Relaxed structures: PtSeS on ZrSeS

In the stack, the two sheets are strained by up to about 3% to share a cell.

The stack (Pt13S25Se25Zr12), relaxed in r2SCAN+rVV10:
75
Lattice="12.9717 0 0 -6.4858 11.2338 0 0 0 22.8541" pbc="T T F"
Se 4.325 0.001 7.003
Se 10.809 0 7.003
Se 1.08 1.874 7.003
Se 7.567 1.872 7.004
Se -2.162 3.746 7.004
Se 4.323 3.745 7.004
Se 1.081 5.617 7.004
Se 7.567 5.616 7.004
Se -2.16 7.489 7.004
Se 4.323 7.488 7.003
Se -5.405 9.361 7.003
Se 1.081 9.361 7.004
Zr -0.001 0 8.618
Zr 6.486 0 8.62
Zr 3.243 1.873 8.621
Zr 9.729 1.872 8.622
Zr 0 3.745 8.621
Zr 6.485 3.745 8.622
Zr -3.242 5.617 8.62
Zr 3.242 5.617 8.621
Zr 0 7.489 8.622
Zr 6.486 7.489 8.621
Zr -3.242 9.362 8.621
Zr 3.243 9.361 8.621
S 2.158 0.005 9.989
S 5.403 1.875 10.006
S 11.885 1.868 9.998
S 2.157 3.749 10.005
S 8.65 3.744 10.008
S -1.081 5.618 10.008
S 5.406 5.616 10.005
S -4.316 7.49 9.996
S 2.163 7.486 10.008
S -1.078 9.366 10.003
S 5.407 9.357 9.992
S 2.159 11.229 10.005
S 5.799 0.453 13.271
S 9.293 1.327 13.271
S -0.182 2.189 13.278
S 3.309 3.049 13.273
S 6.794 3.915 13.268
S -2.683 4.779 13.268
S 0.811 5.643 13.269
S 4.297 6.51 13.272
S 7.787 7.371 13.279
S -1.687 8.23 13.272
S 1.805 9.1 13.269
S 5.297 9.968 13.282
S -4.179 10.825 13.284
Pt 0.311 0.171 14.504
Pt 3.804 1.034 14.5
Pt 7.295 1.899 14.496
Pt 10.787 2.763 14.498
Pt 1.31 3.628 14.499
Pt 4.802 4.491 14.5
Pt 8.292 5.354 14.498
Pt -1.187 6.218 14.499
Pt 2.305 7.083 14.499
Pt 5.796 7.947 14.502
Pt -3.681 8.81 14.501
Pt -0.189 9.675 14.499
Pt 3.302 10.541 14.5
Se 11.286 0.747 15.859
Se 1.809 1.612 15.859
Se 5.3 2.475 15.858
Se 8.792 3.337 15.857
Se -0.686 4.203 15.859
Se 2.805 5.068 15.86
Se 6.297 5.931 15.859
Se -3.182 6.793 15.859
Se 0.309 7.658 15.86
Se 3.8 8.525 15.86
Se 7.295 9.387 15.86
Se -2.184 10.25 15.859
Se 1.306 11.117 15.858
